Relaxed structures: Bi2Sn3As6

In Bi2Sn3As6, one Sn atom in 9 (site 3 of 3) was replaced by Al, V or Pb. All runs used one cell of 33 atoms, in which the atoms and the lattice relaxed.

Bi2Sn3As6 (Cm), relaxed in PBEsol:
{"group": "Cm", "cell": {"a": 7.121, "b": 4.108, "c": 18.611, "beta": 97.29}, "sites": [["As", "2a", 0.1399, 0.5, 0.9207], ["As", "2a", 0.1814, 0, 0.5431], ["As", "2a", 0.2208, 0.5, 0.167], ["As", "2a", 0.3681, 0, 0.1031], ["As", "2a", 0.4121, 0.5, 0.7371], ["As", "2a", 0.4496, 0, 0.3471], ["Bi", "2a", 0.0506, 0.5, 0.6501], ["Bi", "2a", 0.3202, 0.5, 0.4578], ["Sn", "2a", 0.0917, 0, 0.2717], ["Sn", "2a", 0.2767, 0, 0.8311], ["Sn", "2a", 0.4995, 0.5, 0.0026]]}

Bi2Sn3As6 (Cm), relaxed in r2SCAN (doubtful: this method may have relaxed the cell to another structure than the given one):
{"group": "Cm", "cell": {"a": 7.249, "b": 4.124, "c": 19.091, "beta": 97.26}, "sites": [["As", "2a", 0.1316, 0.5, 0.9199], ["As", "2a", 0.1922, 0.5, 0.1649], ["As", "2a", 0.2003, 0, 0.5402], ["As", "2a", 0.3745, 0, 0.1008], ["As", "2a", 0.4139, 0.5, 0.7366], ["As", "2a", 0.4692, 0, 0.3409], ["Bi", "2a", 0.0492, 0.5, 0.656], ["Bi", "2a", 0.3414, 0.5, 0.4611], ["Sn", "2a", 0.1211, 0, 0.2713], ["Sn", "2a", 0.2512, 0, 0.8364], ["Sn", "2a", 0.466, 0.5, 0.0035]]}

Al substituting for Sn (site 3 of 3) in Bi2Sn3As6 (Cm), 1 in 9, relaxed in PBEsol:
33
Lattice="0.002 7.052 -0.003 6.1102 3.5277 -0.0059 -2.023 -1.168 -18.4863" pbc="T T T"
Sn 4.037 2.331 -18.481
Sn 0.003 2.394 -18.48
Sn 2.076 5.857 -18.483
As 1.941 1.121 -16.914
As 4.197 4.643 -16.913
As 0.012 4.837 -16.91
Al 0.009 0.005 -15.354
Sn 2.047 3.534 -15.361
Sn 4.086 7.058 -15.364
As 4.186 2.417 -13.75
As 1.936 5.946 -13.752
As 0.009 2.228 -13.749
Bi 2.078 1.2 -12.066
Bi 0.017 4.68 -12.064
Bi 4.063 4.727 -12.067
As 0.006 0.003 -10.134
As 2.045 3.533 -10.08
As 4.084 7.057 -10.083
Bi 0.015 2.349 -8.48
Bi 4.095 2.365 -8.487
Bi 2.044 5.89 -8.483
As 2.046 1.181 -6.431
As 0.008 4.704 -6.433
As 4.079 4.707 -6.436
Sn 0.014 0.008 -5.014
Sn 2.048 3.534 -5.016
Sn 4.087 7.059 -5.019
As 0.002 2.337 -3.075
As 4.055 2.341 -3.072
As 2.026 5.885 -3.078
As 2.046 1.181 -1.86
As 0.008 4.703 -1.871
As 4.078 4.707 -1.874

Al substituting for Sn (site 3 of 3) in Bi2Sn3As6 (Cm), 1 in 9, relaxed in r2SCAN (doubtful: this method may have relaxed the cell to another structure than the given one):
33
Lattice="0.0303 7.1197 -0.0143 6.2113 3.5861 -0.0286 -2.0053 -1.1578 -18.8504" pbc="T T T"
Sn 3.996 2.307 -18.859
As 2.022 1.168 -17.273
As 4.312 4.703 -17.243
As 0.048 4.916 -17.229
Al -0.02 -0.012 -15.75
Sn 2.05 3.571 -15.776
Sn 4.148 7.109 -15.79
As 0.067 2.28 -14.017
As 4.28 2.471 -13.999
As 2.039 6.037 -14.031
Bi 2.173 1.255 -12.426
Bi 0.094 4.765 -12.422
Bi 4.204 4.818 -12.436
As 0.099 0.057 -10.28
As 4.276 7.207 -10.257
As 2.198 3.633 -10.242
Bi 0.154 2.449 -8.723
Bi 4.288 2.476 -8.73
Bi 2.228 6.029 -8.737
As 2.166 1.251 -6.452
As 0.122 4.801 -6.464
As 4.249 4.825 -6.478
Sn 0.151 0.087 -5.107
Sn 2.235 3.661 -5.128
Sn 4.319 7.225 -5.142
As -0.182 2.276 -3.097
As 3.977 2.296 -3.112
As 1.911 5.824 -3.111
As 2.126 1.228 -1.878
As 0.052 4.767 -1.868
As 4.185 4.781 -1.883
Sn 3.974 7.046 -0.054
Sn 1.908 3.452 -0.04

V substituting for Sn (site 3 of 3) in Bi2Sn3As6 (Cm), 1 in 9, spin-polarized, relaxed in PBEsol:
33
Lattice="0.0024 7.0215 -0.0034 6.0843 3.5128 -0.0067 -2.0126 -1.162 -18.5242" pbc="T T T"
Sn 4.008 2.314 -18.482
Sn 0.003 2.398 -18.48
Sn 2.081 5.825 -18.483
As 1.919 1.108 -16.914
As 4.19 4.616 -16.917
As 0.011 4.829 -16.913
V 0.013 0.007 -15.414
Sn 2.04 3.521 -15.331
Sn 4.072 7.027 -15.334
As 0.013 2.145 -13.838
As 4.238 2.447 -13.84
As 1.867 5.96 -13.842
Bi 2.082 1.202 -12.076
Bi 0.023 4.657 -12.068
Bi 4.046 4.713 -12.072
As 0.01 0.006 -10.212
As 2.04 3.52 -10.138
As 4.071 7.028 -10.141
Bi 0.022 2.34 -8.487
Bi 4.088 2.36 -8.494
Bi 2.04 5.871 -8.491
As 2.035 1.175 -6.476
As 0.003 4.682 -6.479
As 4.059 4.683 -6.483
Sn 0.015 0.009 -5.027
Sn 2.038 3.519 -5.026
Sn 4.069 7.027 -5.029
As 0.002 2.315 -3.084
As 4.035 2.33 -3.085
As 2.008 5.866 -3.087
As 0.002 4.679 -1.871
As 4.056 4.684 -1.874
As 2.036 1.176 -1.85

V substituting for Sn (site 3 of 3) in Bi2Sn3As6 (Cm), 1 in 9, spin-polarized, relaxed in r2SCAN (doubtful: this method may have relaxed the cell to another structure than the given one):
33
Lattice="0.009 7.1165 -0.0134 6.1766 3.5661 -0.0267 -1.9977 -1.1534 -18.8851" pbc="T T T"
Sn -0.099 2.328 -18.888
Sn 3.994 2.306 -18.882
Sn 1.976 5.867 -18.902
As 2.006 1.158 -17.308
As 4.248 4.689 -17.282
As 0.018 4.885 -17.268
Sn 2.023 3.56 -15.811
Sn 4.103 7.088 -15.824
V 0.029 0.017 -15.726
As 0.057 2.316 -14.007
As 4.251 2.454 -14.041
As 2.043 6.008 -14.021
Bi 2.14 1.236 -12.44
Bi 0.051 4.77 -12.432
Bi 4.166 4.775 -12.445
As 0.095 0.055 -10.292
As 2.161 3.619 -10.272
As 4.224 7.178 -10.285
Bi 4.231 2.443 -8.753
Bi 2.179 6.001 -8.75
Bi 0.119 2.437 -8.737
As 2.154 1.244 -6.496
As 0.1 4.8 -6.493
As 4.216 4.803 -6.506
Sn 2.194 3.64 -5.15
Sn 4.258 7.197 -5.164
Sn 0.138 0.08 -5.137
As -0.127 2.288 -3.093
As 3.983 2.3 -3.12
As 1.927 5.862 -3.106
As 2.103 1.214 -1.897
As 0.033 4.769 -1.888
As 4.155 4.761 -1.901

Pb substituting for Sn (site 3 of 3) in Bi2Sn3As6 (Cm), 1 in 9, relaxed in PBEsol:
33
Lattice="0.0001 7.128 -0.0006 6.1733 3.5641 -0.0012 -2.0549 -1.1864 -18.5146" pbc="T T T"
As 2.104 1.215 -17.091
As 0.001 4.699 -17.09
As 4.07 4.779 -17.091
Pb 0.002 0.001 -15.389
Sn 2.06 3.565 -15.391
Sn 4.117 7.13 -15.391
As 0.001 2.426 -13.604
As 4.076 2.353 -13.606
As 2.101 5.916 -13.605
Bi 2.046 1.181 -12.012
Bi 4.136 4.746 -12.012
Bi 0.005 4.773 -12.011
As 0.005 0.003 -10.018
As 2.061 3.566 -10.045
As 4.118 7.13 -10.045
Bi 0.005 2.386 -8.465
Bi 4.116 2.376 -8.466
Bi 2.069 5.94 -8.466
As 2.06 1.19 -6.426
As 0.003 4.754 -6.427
As 4.119 4.754 -6.427
Sn 0.004 0.002 -5.036
Sn 2.063 3.568 -5.037
Sn 4.121 7.131 -5.037
As -0.014 2.377 -3.101
As 4.117 2.377 -3.102
As 2.052 5.928 -3.102
As 2.057 1.187 -1.94
As 0.001 4.754 -1.926
As 4.118 4.752 -1.926
Sn 0.013 0.007 -0.069
Sn 2.052 3.54 -0.07
Sn 4.092 7.135 -0.071

Pb substituting for Sn (site 3 of 3) in Bi2Sn3As6 (Cm), 1 in 9, relaxed in r2SCAN (doubtful: this method may have relaxed the cell to another structure than the given one):
33
Lattice="0.0393 7.1817 -0.004 6.2784 3.6248 -0.008 -2.0746 -1.1978 -18.9952" pbc="T T T"
As 2.092 1.208 -17.516
As -0.005 4.698 -17.528
As 4.105 4.828 -17.532
Pb -0.132 -0.076 -15.884
Sn 1.96 3.508 -15.903
Sn 4.057 7.125 -15.907
As 0.051 2.441 -13.951
As 2.179 6.005 -13.955
As 4.178 2.412 -13.939
Bi 2.094 1.209 -12.422
Bi 0.033 4.805 -12.434
Bi 4.217 4.808 -12.438
As 2.237 3.679 -10.253
As 4.344 7.28 -10.257
As 0.128 0.074 -10.229
Bi 4.32 2.494 -8.75
Bi 2.261 6.075 -8.751
Bi 0.153 2.478 -8.747
As 2.227 1.286 -6.49
As 0.161 4.866 -6.481
As 4.334 4.888 -6.485
Sn 0.19 0.11 -5.165
Sn 2.295 3.707 -5.165
Sn 4.397 7.316 -5.169
As 3.995 2.307 -3.152
As -0.159 2.288 -3.145
As 1.941 5.9 -3.149
As 2.129 1.229 -1.944
As 0.078 4.816 -1.94
As 4.249 4.842 -1.944
Sn 1.873 3.483 -0.087
Sn 6.076 3.508 -0.103
Sn 3.992 7.062 -0.091
